Relaxed surfaces of La3RhSn (Pnma)

Miller indices refer to the conventional cell with roughly a = 8.4 Å, b = 4.7 Å, c = 15.3 Å. A slab's termination, or an adsorbate's site, needn't be the most stable one. Unless it was free, the lattice is the bulk crystal's, which may come from another functional.

A (101) slab (24 La, 8 Rh and 8 Sn atoms), relaxed in r2SCAN:
40
Lattice="4.7371 0 0 0 17.5002 0 0 0 30.7842" pbc="T T F"
La 3.553 6.265 7.956
Sn 1.184 8.345 8.681
La 1.184 11.575 8.803
La 1.184 2.674 9.092
Rh 3.553 4.494 9.819
Sn 3.553 0.684 10.088
Rh 3.553 11.9 10.565
La 3.553 14.743 10.59
La 3.553 9.259 10.945
La 1.184 5.977 11.021
La 3.553 3.054 12.36
La 1.184 17.486 12.432
La 1.184 12.12 12.498
Rh 1.184 14.873 12.498
Sn 1.184 8.622 13.368
Rh 1.184 4.518 13.456
La 3.553 6.205 14.295
La 3.553 14.769 14.34
Sn 3.553 0.659 14.87
La 3.553 10.341 15.142
La 1.184 3.064 15.642
Sn 1.184 12.746 15.914
La 1.184 16.136 16.444
La 1.184 7.2 16.49
Rh 3.553 8.887 17.328
Sn 3.553 4.783 17.416
La 3.553 1.285 18.286
Rh 3.553 16.032 18.286
La 1.184 10.351 18.424
La 3.553 13.419 18.352
La 1.184 4.146 19.839
La 3.553 7.428 19.763
Rh 1.184 1.505 20.219
La 1.184 16.162 20.194
Sn 1.184 12.721 20.696
Rh 1.184 8.911 20.965
La 3.553 10.73 21.693
La 3.553 1.829 21.981
Sn 3.553 5.06 22.103
La 1.184 7.14 22.828

A (001) slab (12 La, 4 Rh and 4 Sn atoms), relaxed in r2SCAN:
20
Lattice="4.7371 0 0 0 8.4659 0 0 0 29.8254" pbc="T T F"
La 3.553 1.379 7.988
Sn 1.184 7.842 8.651
La 1.184 4.63 9.349
Rh 3.553 2.973 10.047
La 3.553 7.123 11.028
La 1.184 1.428 11.225
Rh 1.184 5.476 12.015
La 3.553 3.965 12.75
Sn 3.553 0.7 13.736
La 1.184 6.811 14.369
La 1.184 2.578 15.457
Sn 3.553 4.933 16.089
La 3.553 8.198 17.076
Rh 1.184 1.243 17.81
La 1.184 5.661 18.6
La 3.553 2.89 18.798
Rh 3.553 7.206 19.778
La 1.184 0.397 20.476
Sn 1.184 3.609 21.174
La 3.553 5.612 21.838

A (103) slab (36 La, 12 Rh and 12 Sn atoms), relaxed in r2SCAN:
60
Lattice="4.7371 0 0 0 29.6585 0 0 0 27.7387" pbc="T T F"
La 1.184 26.536 7.788
La 3.553 0.427 7.86
La 1.184 4.048 8.276
La 1.184 12.132 8.298
Rh 3.553 13.939 8.266
La 1.184 15.779 8.316
Rh 3.553 27.771 9.149
Rh 1.184 1.711 9.264
Sn 1.184 23.695 9.259
Sn 1.184 18.89 9.415
La 1.184 8.179 9.598
La 3.553 21.345 9.642
Sn 3.553 5.758 9.743
Sn 3.553 10.465 9.99
La 1.184 28.953 10.706
La 3.553 25.612 10.751
La 3.553 13.895 10.87
La 3.553 2.477 11.036
Rh 1.184 15.818 11.124
La 3.553 17.544 11.209
La 1.184 4.726 12.219
La 3.553 7.819 12.43
Rh 3.553 21.341 12.422
La 1.184 11.273 12.47
La 1.184 23.102 12.483
La 1.184 19.489 12.673
Sn 1.184 26.429 13.127
Sn 1.184 1.547 13.461
Rh 1.184 8.991 13.749
La 1.184 15.425 13.78
Rh 3.553 5.509 13.99
La 3.553 28.733 13.959
Sn 3.553 12.953 14.278
Sn 3.553 17.729 14.611
La 3.553 24.668 15.066
La 3.553 3.226 15.269
La 1.184 6.681 15.308
La 3.553 21.056 15.256
Rh 1.184 22.817 15.317
La 3.553 9.774 15.52
La 1.184 26.614 16.53
Rh 3.553 28.34 16.615
La 1.184 12.022 16.703
La 1.184 0.604 16.868
La 3.553 15.205 17.032
La 1.184 18.546 16.987
Sn 1.184 4.035 17.749
Sn 1.184 8.741 17.996
La 3.553 6.32 18.141
La 1.184 22.812 18.097
Sn 3.553 25.268 18.323
Rh 3.553 12.789 18.475
Sn 3.553 20.462 18.48
Rh 1.184 16.387 18.589
La 3.553 2.367 19.441
La 3.553 28.379 19.422
Rh 1.184 0.56 19.473
La 3.553 10.451 19.463
La 1.184 14.072 19.879
La 3.553 17.621 19.951

A (102) slab (24 La, 8 Rh and 8 Sn atoms), relaxed in r2SCAN with the first 18 atoms held:
40
Lattice="4.7371 0 0 0 22.8314 0 0 0 26.3038" pbc="T T F"
La 3.553 12.424 10.978
La 1.184 5.946 11.234
Rh 3.553 7.831 11.501
La 1.184 1.748 11.647
La 1.184 15.629 11.683
Sn 3.553 22.047 11.663
La 1.184 9.548 12.096
La 3.553 18.695 12.439
Sn 3.553 3.892 12.804
Sn 1.184 12.662 13.499
La 1.184 20.69 13.865
La 3.553 7.005 14.208
La 3.553 0.924 14.621
Sn 1.184 17.337 14.641
La 3.553 14.805 14.657
Rh 1.184 8.722 14.802
La 3.553 10.607 15.07
La 1.184 4.129 15.325
Sn 1.184 6.112 8.062
La 1.184 13.935 8.278
La 3.553 0.639 8.682
La 3.553 8.487 8.818
La 3.553 17.335 8.971
Rh 1.184 2.249 9.077
Sn 1.184 10.865 9.1
La 3.553 4.186 9.223
La 1.184 20.668 9.781
Rh 3.553 14.823 9.883
Rh 1.184 18.241 10.585
Rh 3.553 21.144 15.718
Rh 1.184 1.73 16.42
La 3.553 18.717 16.522
La 1.184 12.367 17.081
Sn 3.553 5.688 17.204
Rh 3.553 14.304 17.227
La 1.184 22.05 17.333
La 1.184 8.066 17.486
La 1.184 15.915 17.622
La 3.553 2.618 18.026
Sn 3.553 10.441 18.242
